Relaxed crystal structures

SiTeS (P-1), relaxed in r2SCAN:
{"group": "P-1", "cell": {"a": 6.815, "b": 6.034, "c": 6.039, "alpha": 82.51, "beta": 110.38, "gamma": 63.47}, "sites": [["Si", "2i", -0.0002, 0.233, -0.0004], ["S", "2i", 0.1901, 0.8657, 0.2977], ["Te", "2i", 0.7311, 0.6244, 0.0868]]}
